Relaxed structures from a DFT study of one Al atom on free-standing monolayer GaS with one S vacancy in the upper face

They can include metastable forms and reference structures, such as a clean host or a free molecule. Learned potentials proposed many of the starting structures, and made any amorphous part.

A slab (AlGa32S31, net moment 1 μB), relaxed in r2SCAN+rVV10:
64
Lattice="14.3082 0 0 -7.1541 12.3913 0 0 0 19" pbc="T T F"
S -1.776 3.129 6.646
S 1.772 3.13 6.645
S 7.153 12.355 6.56
S 3.563 -0.001 6.685
S 7.152 0.015 6.745
S 10.741 -0.001 6.686
S 5.357 3.081 6.706
S 8.948 3.081 6.706
S -3.573 6.196 6.687
S -0.002 6.239 6.679
S 3.569 6.197 6.687
S 7.152 6.163 6.687
S -1.793 9.314 6.686
S 1.788 9.314 6.686
S 5.366 9.276 6.687
S 8.937 9.276 6.687
Ga 1.733 1.041 7.682
Ga 12.572 1.039 7.682
Ga -0.002 4.17 7.741
Ga 7.152 10.342 7.745
Ga 5.33 1.022 7.791
Ga 8.974 1.022 7.791
Ga 3.559 4.126 7.751
Ga 7.152 4.105 7.775
Ga 10.745 4.126 7.752
Ga 5.369 7.21 7.754
Ga 8.936 7.21 7.754
Ga -1.795 7.252 7.761
Ga 1.791 7.252 7.761
Ga -3.592 10.324 7.757
Ga -0.002 10.325 7.779
Ga 3.588 10.324 7.758
Ga 1.41 1.074 10.11
Ga 12.895 1.069 10.111
Ga 5.269 1.025 10.234
Ga 9.035 1.024 10.235
Ga 3.55 4.117 10.189
Ga 7.152 4.08 10.215
Ga 10.755 4.115 10.19
Ga -0.002 4.219 10.187
Ga 5.371 7.18 10.188
Ga 8.934 7.179 10.188
Ga -1.805 7.274 10.203
Ga 1.8 7.274 10.203
Ga -3.632 10.337 10.191
Ga -0.003 10.341 10.215
Ga 3.627 10.337 10.192
Ga 7.15 10.374 10.219
S 3.309 0.028 11.208
S 10.993 0.027 11.209
S -1.743 3.112 11.244
S 1.741 3.115 11.244
S 7.152 0.018 11.272
S 5.331 3.085 11.292
S 8.974 3.084 11.292
S 7.152 6.149 11.277
S -3.566 6.184 11.27
S 3.563 6.185 11.27
S -0.002 6.269 11.277
S 5.374 9.243 11.255
S 8.929 9.243 11.254
S -1.82 9.344 11.28
S 1.814 9.344 11.28
Al 7.172 12.122 12.44

A slab (AlGa32S31, net moment 1 μB), relaxed in r2SCAN+rVV10:
64
Lattice="14.3082 0 0 -7.1541 12.3913 0 0 0 19" pbc="T T F"
S 7.152 12.389 6.36
S 3.568 -0.001 6.537
S 10.736 -0.001 6.536
S -1.775 3.12 6.525
S 1.772 3.12 6.525
S -0.002 6.225 6.546
S 7.152 6.161 6.534
S -5.35 9.267 6.502
S -1.789 9.306 6.544
S 1.785 9.306 6.544
S 5.346 9.267 6.501
S 7.152 0.011 6.594
S 5.356 3.083 6.563
S 8.949 3.083 6.563
S -3.57 6.189 6.552
S 3.566 6.188 6.552
Ga 7.152 10.356 7.479
Ga 1.73 1.021 7.559
Ga 5.335 1.021 7.646
Ga 8.969 1.021 7.646
Ga 12.574 1.021 7.56
Ga 3.558 4.117 7.622
Ga 7.152 4.102 7.629
Ga 10.746 4.117 7.622
Ga -0.002 4.157 7.622
Ga -1.791 7.246 7.622
Ga 1.787 7.246 7.622
Ga 5.37 7.214 7.591
Ga 8.935 7.214 7.591
Ga -3.59 10.326 7.6
Ga -0.002 10.325 7.634
Ga 3.586 10.326 7.6
Ga 7.152 10.599 9.917
Ga 1.373 1.032 10.004
Ga 12.931 1.032 10.005
Ga 5.385 7.169 10.026
Ga 8.919 7.169 10.027
Ga -3.607 10.374 10.041
Ga 3.603 10.373 10.04
Ga 5.27 1.02 10.087
Ga 9.033 1.02 10.087
Ga 3.544 4.104 10.061
Ga 7.152 4.07 10.07
Ga 10.76 4.104 10.061
Ga -0.002 4.198 10.068
Ga -1.802 7.27 10.061
Ga 1.798 7.27 10.061
Ga -0.002 10.344 10.072
S 5.433 9.29 11.034
S 8.87 9.29 11.034
S 3.345 0.036 11.067
S 7.152 0.019 11.122
S 10.959 0.036 11.066
S -1.747 3.097 11.121
S 1.742 3.097 11.12
S 3.575 6.197 11.122
S 7.152 6.151 11.134
S 10.729 6.197 11.122
S -0.002 6.265 11.142
S -1.824 9.341 11.136
S 1.82 9.341 11.136
S 5.337 3.083 11.151
S 8.967 3.083 11.151
Al 7.152 10.653 12.64

A slab (AlGa32S31, net moment 1 μB), relaxed in r2SCAN+rVV10:
64
Lattice="14.3082 0 0 -7.1541 12.3913 0 0 0 19" pbc="T T F"
S -7.101 12.379 6.414
S 1.792 3.152 6.521
S -3.53 12.375 6.502
S 10.758 0.002 6.647
S 5.38 3.101 6.598
S 8.957 3.081 6.625
S 12.539 3.061 6.631
S -0.02 6.193 6.592
S 3.571 6.212 6.586
S 7.156 6.184 6.61
S 10.724 6.158 6.643
S -1.805 9.28 6.587
S 1.754 9.285 6.565
S 5.345 9.287 6.551
S 8.942 9.266 6.569
S 0.014 12.388 6.61
Ga 1.821 1.048 7.522
Ga 3.574 4.136 7.641
Ga 5.362 7.24 7.642
Ga -3.591 10.337 7.63
Ga 3.55 10.298 7.629
Ga 7.15 10.364 7.566
Ga 5.354 1.024 7.652
Ga 8.954 1.018 7.694
Ga 12.635 0.967 7.676
Ga 0.012 4.128 7.678
Ga 7.167 4.119 7.685
Ga 10.757 4.085 7.712
Ga -1.797 7.224 7.68
Ga 1.765 7.228 7.656
Ga 8.939 7.226 7.684
Ga -0.022 10.315 7.664
Ga 13.299 0.768 10.034
Ga 1.627 1.138 9.975
Ga 7.007 10.54 10.025
Ga 5.279 1.036 10.094
Ga 8.895 1.034 10.133
Ga 10.797 4.021 10.149
Ga 0 4.128 10.124
Ga 3.582 4.146 10.08
Ga 7.173 4.117 10.125
Ga -1.826 7.234 10.116
Ga 1.745 7.224 10.099
Ga 5.359 7.193 10.083
Ga 8.907 7.262 10.122
Ga -0.068 10.321 10.105
Ga 3.486 10.287 10.055
Ga -3.666 10.373 10.067
S 3.403 0.053 11.106
S 12.626 2.905 11.131
S 5.321 9.312 11.148
S 8.801 9.412 11.111
S 3.63 12.355 11.07
S 1.817 3.132 11.169
S 5.357 3.101 11.167
S 8.953 3.074 11.226
S -0.036 6.203 11.191
S 3.559 6.213 11.168
S 7.136 6.196 11.193
S 10.711 6.165 11.171
S -1.884 9.32 11.164
S 1.723 9.284 11.183
S -0.072 12.385 11.183
Al 5.502 11.674 12.586

A slab (AlGa32S31, net moment 1 μB), relaxed in r2SCAN+rVV10:
64
Lattice="14.3082 0 0 -7.1541 12.3913 0 0 0 19" pbc="T T F"
Al -0.076 2.039 6.28
S 0.05 -0.001 7.974
S 3.595 0.009 8.05
S -5.346 9.266 8.016
S 5.328 9.273 8.021
S 7.178 0.013 8.121
S 10.778 0.001 8.134
S 1.759 3.117 8.087
S 5.376 3.095 8.086
S 8.966 3.082 8.103
S -0.012 6.194 8.092
S 3.564 6.197 8.079
S 7.159 6.18 8.074
S 10.739 6.174 8.108
S -1.793 9.298 8.076
S 1.776 9.3 8.082
S -1.743 3.055 8.196
Ga 5.369 7.23 9.134
Ga 8.938 7.234 9.15
Ga 7.148 10.243 9.109
Ga -3.593 10.331 9.133
Ga 1.822 1.015 9.194
Ga 5.364 1.026 9.173
Ga 8.979 1.022 9.211
Ga 7.171 4.123 9.165
Ga 10.701 4.137 9.22
Ga 3.615 4.15 9.161
Ga -1.793 7.246 9.174
Ga 1.776 7.244 9.164
Ga -0.009 10.326 9.172
Ga 3.576 10.304 9.179
Ga 12.593 0.93 9.29
Ga 0.021 4.187 9.265
Ga 5.298 1.034 11.613
Ga 9.043 1.009 11.65
Ga 1.484 1.089 11.64
Ga 3.563 4.127 11.604
Ga 7.184 4.114 11.604
Ga 5.365 7.23 11.571
Ga -1.818 7.268 11.614
Ga 1.762 7.253 11.606
Ga 8.904 7.283 11.591
Ga -0.039 10.34 11.609
Ga 3.565 10.329 11.625
Ga -3.668 10.381 11.571
Ga 6.962 10.534 11.571
Ga 13.101 0.697 11.682
Ga 10.798 4.069 11.662
Ga -0.009 4.165 11.702
S 3.409 0.053 12.622
S 3.565 6.206 12.64
S 8.808 9.406 12.592
S 3.739 12.38 12.649
S 7.145 0.017 12.658
S -1.718 2.986 12.66
S 1.8 3.148 12.72
S 5.365 3.107 12.661
S 8.967 3.085 12.7
S 7.148 6.193 12.651
S 10.708 6.209 12.651
S -0.029 6.257 12.707
S -1.869 9.346 12.656
S 1.752 9.311 12.68
S 5.335 9.26 12.67

A slab (AlGa32S31, net moment 1 μB), relaxed in r2SCAN+rVV10:
64
Lattice="14.3082 0 0 -7.1541 12.3913 0 0 0 19" pbc="T T F"
Al 7.185 10.34 6.224
S 3.621 -0.001 8.045
S 1.785 3.131 8.049
S 7.204 12.297 8.042
S 7.179 0.007 8.131
S 5.382 3.1 8.106
S 8.967 3.083 8.13
S -0.013 6.201 8.109
S 3.578 6.212 8.113
S 7.159 6.18 8.117
S -1.805 9.295 8.106
S 1.786 9.3 8.114
S 5.387 9.311 8.141
S 8.907 9.297 8.142
S 12.545 3.05 8.16
S 10.728 6.174 8.151
S 3.604 12.385 8.156
Ga 1.847 1.06 9.131
Ga 5.376 1.034 9.182
Ga 8.965 1.029 9.23
Ga 0.016 4.135 9.205
Ga 3.575 4.126 9.162
Ga 7.174 4.106 9.198
Ga 10.756 4.094 9.229
Ga -1.79 7.234 9.2
Ga 1.772 7.233 9.19
Ga 5.374 7.202 9.2
Ga 8.936 7.193 9.219
Ga -0.01 10.327 9.191
Ga 3.545 10.334 9.239
Ga -3.561 10.365 9.183
Ga 12.577 0.978 9.26
Ga 7.147 10.326 9.386
Ga 5.302 1.037 11.623
Ga 1.516 1.101 11.586
Ga -0.006 4.145 11.648
Ga 3.571 4.128 11.6
Ga 7.183 4.112 11.638
Ga 1.755 7.24 11.629
Ga 5.362 7.24 11.641
Ga -1.818 7.255 11.636
Ga -0.046 10.338 11.629
Ga -3.672 10.382 11.625
Ga 13.068 0.725 11.672
Ga 9.021 1.009 11.669
Ga 10.792 4.056 11.668
Ga 8.901 7.288 11.663
Ga 3.554 10.325 11.688
Ga 6.947 10.603 11.818
S 3.411 0.066 12.63
S 7.132 0.012 12.68
S 10.866 -0.001 12.671
S -1.703 2.967 12.661
S 1.798 3.138 12.7
S 5.362 3.105 12.681
S 8.966 3.081 12.729
S -0.033 6.223 12.708
S 3.559 6.196 12.669
S 7.144 6.188 12.704
S 10.712 6.196 12.682
S -1.869 9.338 12.681
S 1.731 9.3 12.708
S 8.829 9.403 12.69
S 5.296 9.249 12.776

A slab (AlGa32S31, net moment 1 μB), relaxed in r2SCAN+rVV10:
64
Lattice="14.3082 0 0 -7.1541 12.3913 0 0 0 19" pbc="T T F"
Al 5.339 11.433 6.279
S 1.786 3.134 8.031
S 8.946 9.27 8.05
S 7.174 12.341 7.979
S -3.549 12.389 8.026
S 7.174 0.005 8.113
S -1.765 3.055 8.14
S 5.379 3.099 8.078
S 8.968 3.084 8.108
S -0.012 6.202 8.086
S 3.567 6.203 8.083
S 7.161 6.185 8.089
S 10.734 6.166 8.123
S -1.795 9.296 8.08
S 1.782 9.304 8.098
S 5.33 9.303 8.083
S 3.634 12.371 8.198
Ga 1.848 1.073 9.121
Ga 3.576 4.124 9.14
Ga -3.59 10.335 9.137
Ga 5.356 1.032 9.156
Ga 8.921 1.054 9.224
Ga 0.018 4.142 9.186
Ga 7.167 4.116 9.169
Ga 10.759 4.103 9.215
Ga -1.792 7.236 9.175
Ga 1.769 7.23 9.169
Ga 5.365 7.182 9.162
Ga 8.949 7.23 9.174
Ga -0.019 10.321 9.179
Ga 7.183 10.297 9.192
Ga 12.644 1.017 9.294
Ga 3.539 10.277 9.267
Ga 5.296 1.04 11.596
Ga 1.499 1.094 11.583
Ga -0.009 4.143 11.632
Ga 3.572 4.129 11.578
Ga 7.181 4.111 11.608
Ga 1.754 7.241 11.611
Ga 5.362 7.242 11.606
Ga -1.821 7.257 11.612
Ga 8.908 7.283 11.613
Ga -0.047 10.332 11.617
Ga -3.671 10.376 11.575
Ga 6.963 10.554 11.639
Ga 13.105 0.71 11.687
Ga 9.033 1.006 11.666
Ga 10.802 4.058 11.654
Ga 3.548 10.317 11.703
S 3.408 0.059 12.596
S 3.563 6.201 12.644
S 8.817 9.406 12.626
S 7.132 0.015 12.653
S -1.701 2.97 12.658
S 1.8 3.143 12.679
S 5.363 3.104 12.658
S 8.966 3.084 12.703
S -0.034 6.224 12.685
S 7.146 6.19 12.661
S 10.711 6.197 12.661
S -1.874 9.339 12.66
S 1.725 9.292 12.711
S 5.332 9.26 12.721
S 3.719 12.387 12.661

A slab (AlGa32S31, net moment 1 μB), relaxed in r2SCAN+rVV10:
64
Lattice="14.3082 0 0 -7.1541 12.3913 0 0 0 19" pbc="T T F"
S 1.823 3.192 6.934
S 0.033 0.099 7.042
S -5.292 9.273 7.011
S -3.495 12.353 6.979
S 0.028 12.372 7.047
S 5.379 3.124 7.088
S 8.929 3.12 7.097
S 12.504 3.079 7.083
S 0.019 6.172 7.102
S 10.735 6.179 7.117
S -1.744 9.252 7.071
S 1.831 9.277 7.14
S 3.56 12.36 7.144
S 3.633 6.247 7.191
S 7.135 6.251 7.163
S 5.394 9.357 7.228
Ga 1.939 1.145 8.048
Al 7.275 10.414 7.969
Ga 5.393 1.026 8.106
Ga 0.028 4.081 8.123
Ga -3.524 10.331 8.14
Ga 0.012 10.316 8.148
Ga 8.916 1.049 8.154
Ga 12.519 1.024 8.171
Ga 3.563 4.127 8.158
Ga 10.735 4.111 8.182
Ga 7.148 4.159 8.187
Ga -1.766 7.203 8.172
Ga 1.784 7.212 8.209
Ga 8.966 7.251 8.183
Ga 5.392 7.291 8.302
Ga 3.559 10.339 8.287
Ga -6.163 10.903 10.239
Ga 1.948 0.793 10.45
Ga 5.412 1.042 10.544
Ga 12.331 0.899 10.624
Ga 8.812 1.066 10.583
Ga 0.005 3.954 10.568
Ga 3.508 4.022 10.601
Ga 10.721 4.069 10.62
Ga 7.128 4.197 10.623
Ga -1.763 7.138 10.608
Ga 1.744 7.14 10.64
Ga 8.973 7.276 10.62
Ga -3.403 10.289 10.607
Ga -0.029 10.296 10.586
Ga 5.339 7.294 10.749
Ga 3.36 10.28 10.738
Ga 6.134 11.105 11.372
S 1.745 2.85 11.63
S 10.478 0.015 11.747
S 12.507 2.96 11.678
S 5.361 3.094 11.651
S 8.889 3.114 11.687
S -0.013 6.025 11.667
S 3.539 6.106 11.69
S 10.737 6.143 11.674
S 7.173 6.263 11.726
S -1.715 9.193 11.703
S 1.632 9.196 11.747
S -5.214 9.322 11.687
S -3.407 12.367 11.671
S -0.039 12.359 11.672
S 4.998 9.243 12.066

A slab (AlGa32S31, net moment 1 μB), relaxed in r2SCAN+rVV10:
64
Lattice="14.3082 0 0 -7.1541 12.3913 0 0 0 19" pbc="T T F"
S 7.148 12.366 6.545
S -1.804 3.149 6.65
S 3.536 0.018 6.694
S 7.125 0.031 6.749
S 10.7 0.008 6.682
S 1.751 3.142 6.658
S 5.333 3.1 6.71
S 8.918 3.101 6.714
S -0.03 6.246 6.689
S 3.543 6.213 6.694
S 7.126 6.185 6.696
S 10.707 6.207 6.703
S -1.82 9.325 6.69
S 1.758 9.324 6.694
S 5.334 9.29 6.68
S 8.912 9.292 6.689
Al 12.551 1.041 7.52
Ga 1.717 1.06 7.721
Ga 5.304 1.041 7.797
Ga 8.935 1.048 7.805
Ga 3.538 4.144 7.761
Ga 7.122 4.128 7.784
Ga 10.708 4.141 7.773
Ga -0.015 4.181 7.759
Ga 5.34 7.23 7.762
Ga 8.908 7.232 7.765
Ga -1.821 7.265 7.771
Ga 1.762 7.262 7.77
Ga -3.617 10.341 7.762
Ga -0.033 10.34 7.785
Ga 3.56 10.325 7.768
Ga 7.119 10.346 7.752
Ga 12.774 1.079 10.023
Ga 5.246 1.045 10.239
Ga 8.998 1.037 10.248
Ga 1.365 1.053 10.152
Ga 3.526 4.136 10.199
Ga 7.124 4.107 10.224
Ga 10.732 4.126 10.213
Ga -0.029 4.215 10.204
Ga 5.343 7.215 10.197
Ga 8.902 7.214 10.2
Ga -1.83 7.285 10.212
Ga 1.77 7.281 10.212
Ga -3.654 10.355 10.196
Ga -0.035 10.354 10.221
Ga 3.588 10.354 10.203
Ga 7.108 10.448 10.221
S 3.313 0.042 11.215
S 10.936 0.042 11.218
S -1.767 3.091 11.249
S 1.722 3.129 11.248
S 7.121 0.032 11.277
S 5.308 3.106 11.298
S 8.941 3.102 11.3
S 3.54 6.208 11.277
S 7.123 6.178 11.284
S 10.711 6.203 11.278
S -0.033 6.271 11.284
S 5.347 9.28 11.258
S 8.888 9.289 11.251
S -1.848 9.353 11.288
S 1.779 9.352 11.285
Ga 7.246 12.168 12.455

A slab (AlGa32S31, net moment 1 μB), relaxed in r2SCAN+rVV10:
64
Lattice="14.3082 0 0 -7.1541 12.3913 0 0 0 19" pbc="T T F"
S 14.204 0.137 7.048
S -1.824 3.241 7.009
S 3.449 12.374 7.093
S 1.812 3.088 7.233
S 5.353 3.106 7.242
S 8.909 3.134 7.232
S -3.576 6.239 7.236
S -1.773 9.254 7.241
S 1.751 9.269 7.202
S 5.282 9.308 7.177
S -3.577 12.356 7.229
S -0.075 12.368 7.24
S 0.015 6.197 7.26
S 3.616 6.213 7.299
S 7.16 6.229 7.263
S 8.882 9.336 7.854
Ga 12.345 1.2 8.073
Ga 8.882 1.037 8.25
Ga 1.732 0.988 8.279
Ga 5.325 1.05 8.324
Ga -0.024 4.093 8.252
Ga 3.571 4.127 8.345
Ga 7.121 4.149 8.326
Ga 10.753 4.14 8.261
Ga 1.797 7.231 8.332
Ga 0.005 10.299 8.321
Ga 3.487 10.352 8.28
Ga 6.667 10.68 8.343
Ga -1.773 7.212 8.355
Ga 5.393 7.286 8.359
Ga 8.959 7.055 8.452
Ga -3.354 10.429 8.466
Al -5.646 10.307 9.965
Ga 12.312 0.95 10.482
Ga 1.703 0.601 10.708
Ga 8.842 1.035 10.681
Ga 0.03 3.964 10.691
Ga 10.815 4.011 10.713
Ga 3.582 10.339 10.736
Ga 5.322 1.029 10.77
Ga 3.562 4.073 10.783
Ga 7.125 4.159 10.768
Ga -1.697 7.122 10.806
Ga 1.844 7.193 10.764
Ga 5.478 7.378 10.802
Ga 0.097 10.271 10.772
Ga 6.648 11.452 10.803
Ga 9.085 6.996 10.865
Ga -3.182 10.296 10.936
S 10.596 0.031 11.749
S 1.775 2.885 11.731
S 12.566 2.893 11.749
S 8.937 3.093 11.759
S 0.094 6.041 11.79
S 3.665 6.216 11.8
S -5.087 9.116 11.771
S 5.491 9.545 11.786
S -0.043 12.361 11.804
S 5.372 3.086 11.855
S -3.428 6.007 11.909
S 7.173 6.204 11.908
S 1.867 9.252 11.853
S -3.545 12.348 11.93
S -1.531 9.14 11.991

A slab (AlGa32S31, net moment 1 μB), relaxed in r2SCAN+rVV10:
64
Lattice="14.3082 0 0 -7.1541 12.3913 0 0 0 19" pbc="T T F"
S -1.8 3.119 7.148
S -3.547 12.359 7.144
S 3.543 12.359 7.141
S 1.797 3.116 7.151
S 5.364 3.086 7.196
S 8.942 3.086 7.195
S 0 6.173 7.221
S 3.586 6.197 7.192
S 7.153 6.199 7.211
S 10.721 6.199 7.191
S -5.348 9.29 7.194
S -1.795 9.277 7.228
S 1.794 9.277 7.228
S 5.346 9.289 7.195
S -0.002 12.365 7.169
S -0.002 0.046 7.425
Al 7.153 10.287 8.145
Ga 8.932 1.006 8.249
Ga 5.374 1.007 8.25
Ga 1.937 1.101 8.309
Ga 12.364 1.104 8.306
Ga -0.001 4.089 8.268
Ga 3.572 4.13 8.261
Ga 7.153 4.118 8.264
Ga 10.735 4.131 8.259
Ga -1.795 7.204 8.283
Ga 1.794 7.204 8.284
Ga 5.363 7.219 8.29
Ga 8.944 7.22 8.289
Ga -3.571 10.34 8.296
Ga -0.001 10.319 8.28
Ga 3.57 10.341 8.296
Ga 7.157 9.999 10.639
Ga 5.41 1.003 10.692
Ga 8.898 1.003 10.691
Ga 2.043 1.056 10.746
Ga 12.266 1.06 10.742
Ga -0.001 4.053 10.718
Ga 3.579 4.124 10.703
Ga 7.153 4.117 10.696
Ga 10.728 4.125 10.701
Ga -1.789 7.187 10.717
Ga 1.789 7.188 10.718
Ga 5.343 7.194 10.732
Ga 8.966 7.193 10.731
Ga -3.578 10.314 10.747
Ga 0 10.31 10.717
Ga 3.578 10.316 10.747
Ga 7.152 12.384 11.18
S 1.829 3.109 11.821
S 5.372 3.077 11.757
S 8.935 3.078 11.755
S 12.477 3.112 11.821
S 0 6.14 11.77
S 3.572 6.168 11.809
S 7.154 6.174 11.781
S 10.736 6.168 11.808
S 5.337 9.233 11.848
S 8.973 9.231 11.849
S -1.781 9.254 11.78
S 1.781 9.255 11.78
S 0 12.365 11.799
S -3.435 12.356 11.859
S 3.435 12.358 11.858

A slab (AlGa32S31, net moment 1 μB), relaxed in r2SCAN+rVV10:
64
Lattice="14.3082 0 0 -7.1541 12.3913 0 0 0 19" pbc="T T F"
S 0.035 0.054 6.398
S 1.819 3.13 6.52
S -3.51 12.356 6.529
S -1.788 3.094 6.578
S 5.394 3.096 6.606
S 8.953 3.095 6.614
S 0.007 6.176 6.593
S 3.608 6.198 6.625
S 7.169 6.202 6.63
S 10.723 6.191 6.648
S -5.347 9.3 6.616
S -1.775 9.266 6.6
S 1.789 9.26 6.574
S 5.387 9.298 6.624
S 0.029 12.368 6.596
S 3.581 12.372 6.564
Al 7.179 10.439 7.485
Ga 1.842 1.038 7.552
Ga 12.567 1 7.599
Ga 0.023 4.101 7.644
Ga 3.556 10.317 7.646
Ga 5.387 1.016 7.652
Ga 8.966 1.018 7.654
Ga 3.585 4.113 7.666
Ga 7.17 4.131 7.693
Ga 10.751 4.11 7.692
Ga -1.769 7.209 7.688
Ga 1.791 7.206 7.673
Ga 5.388 7.232 7.707
Ga 8.942 7.243 7.722
Ga -3.541 10.331 7.686
Ga 0.013 10.297 7.666
Ga 7.284 10.971 9.936
Ga 1.76 0.794 10.004
Ga 12.693 0.758 10.054
Ga 5.383 1.016 10.091
Ga 8.922 1.037 10.093
Ga 0.018 4.02 10.081
Ga 3.558 4.048 10.107
Ga 7.169 4.143 10.133
Ga 10.769 4.061 10.129
Ga -1.771 7.178 10.123
Ga 1.779 7.168 10.114
Ga 5.384 7.217 10.15
Ga -3.556 10.309 10.132
Ga 0.005 10.283 10.109
Ga 3.542 10.27 10.075
Ga 8.92 7.315 10.16
S 1.77 2.909 11.112
S 12.575 2.903 11.117
S -5.448 9.447 11.134
S 5.429 9.392 11.069
S 3.572 12.347 11.135
S 5.382 3.077 11.177
S 8.952 3.076 11.2
S 0.006 6.093 11.175
S 3.574 6.143 11.182
S 7.166 6.208 11.23
S 10.729 6.172 11.177
S -1.772 9.246 11.195
S 1.785 9.237 11.19
S -3.533 12.378 11.174
S 0.015 12.359 11.174
Ga 5.869 11.517 12.602

A slab (AlGa32S31, net moment 1 μB), relaxed in r2SCAN+rVV10:
64
Lattice="14.3082 0 0 -7.1541 12.3913 0 0 0 19" pbc="T T F"
S -0.034 0.088 6.345
S -1.82 3.164 6.47
S 3.504 12.37 6.503
S 1.789 3.116 6.554
S 5.347 3.097 6.596
S 8.911 3.106 6.579
S -0.008 6.203 6.575
S 3.584 6.207 6.622
S 7.143 6.205 6.596
S 10.7 6.218 6.604
S -1.804 9.284 6.594
S 1.772 9.285 6.581
S 5.349 9.314 6.582
S 8.92 9.309 6.633
S -3.589 12.367 6.574
S -0.04 12.381 6.584
Al 7.124 10.471 7.445
Ga 12.465 1.071 7.49
Ga 1.736 1.021 7.576
Ga 8.912 1.029 7.629
Ga -0.025 4.123 7.611
Ga 10.722 4.129 7.631
Ga 5.332 1.026 7.659
Ga 3.559 4.128 7.67
Ga 7.131 4.138 7.665
Ga -1.796 7.221 7.667
Ga 1.772 7.229 7.666
Ga 8.914 7.23 7.701
Ga 5.375 7.254 7.679
Ga -3.575 10.325 7.692
Ga -0.013 10.314 7.66
Ga 3.549 10.343 7.651
Ga 7.021 11.202 9.826
Ga 12.513 0.861 9.947
Ga 1.673 0.789 10.05
Ga -0.013 4.041 10.048
Ga 5.336 1.017 10.097
Ga 8.902 1.029 10.066
Ga 3.545 4.079 10.108
Ga 7.129 4.137 10.106
Ga 10.751 4.059 10.071
Ga -1.776 7.182 10.106
Ga 1.784 7.2 10.102
Ga 8.936 7.213 10.139
Ga 5.413 7.296 10.117
Ga -3.548 10.29 10.132
Ga 0.007 10.296 10.101
Ga 3.559 10.345 10.097
S 5.505 9.482 11.042
S 10.691 0.016 11.139
S 1.732 2.931 11.097
S 12.542 2.932 11.084
S 8.926 3.088 11.147
S -5.363 9.302 11.13
S 5.348 3.079 11.179
S 0.009 6.108 11.151
S 10.747 6.129 11.162
S 3.595 6.195 11.154
S 7.142 6.197 11.211
S -1.755 9.245 11.189
S 1.801 9.267 11.179
S -3.6 12.362 11.174
S -0.024 12.372 11.16
Ga 7.402 10.705 12.655

A slab (AlGa32S31, net moment 1 μB), relaxed in r2SCAN+rVV10:
64
Lattice="14.3082 0 0 -7.1541 12.3913 0 0 0 19" pbc="T T F"
S -1.811 3.176 7.101
S -5.329 9.27 7.1
S 5.288 9.26 7.087
S 3.488 12.377 7.089
S 7.103 0.004 7.172
S 1.742 3.123 7.187
S 5.319 3.095 7.219
S 8.922 3.106 7.207
S -3.584 6.215 7.151
S -0.019 6.194 7.243
S 3.533 6.185 7.171
S 7.13 6.21 7.205
S -1.82 9.313 7.243
S 1.773 9.308 7.232
S -3.597 12.374 7.185
S 7.072 12.366 8.007
Ga 8.896 1.014 8.247
Ga 10.723 4.174 8.247
Ga 5.305 7.233 8.245
Ga 8.956 7.234 8.246
Ga 5.343 1.022 8.284
Ga -0.053 4.116 8.305
Ga 7.125 4.138 8.261
Ga 3.535 4.151 8.283
Ga -1.82 7.234 8.283
Ga 1.777 7.235 8.284
Ga -3.636 10.324 8.304
Ga -0.02 10.349 8.284
Ga 3.592 10.358 8.257
Ga 1.955 1.151 8.351
Ga 12.118 1.26 8.356
Ga 7.13 9.893 8.358
Al 14.286 0.006 10.398
Ga 5.38 1.029 10.73
Ga 8.925 1.028 10.694
Ga 7.133 4.143 10.688
Ga 3.561 4.179 10.729
Ga 10.718 4.183 10.695
Ga -1.813 7.237 10.718
Ga 1.794 7.246 10.714
Ga 8.962 7.225 10.694
Ga 5.333 7.251 10.693
Ga -0.001 10.356 10.715
Ga 3.625 10.377 10.722
Ga 2.072 1.219 10.816
Ga 12.288 1.257 10.798
Ga -0.035 4.122 10.766
Ga 7.214 10.044 10.798
Ga -3.622 10.336 10.765
S 8.927 3.113 11.735
S 7.139 6.211 11.735
S 7.151 0.014 11.809
S 5.351 3.113 11.771
S -0.005 6.224 11.774
S 3.569 6.221 11.809
S 10.72 6.212 11.805
S -1.786 9.309 11.773
S 1.805 9.325 11.751
S 10.65 0.02 11.863
S -1.863 3.244 11.913
S 1.801 3.201 11.908
S -5.295 9.19 11.912
S 5.323 9.249 11.862
S -3.501 12.385 11.909
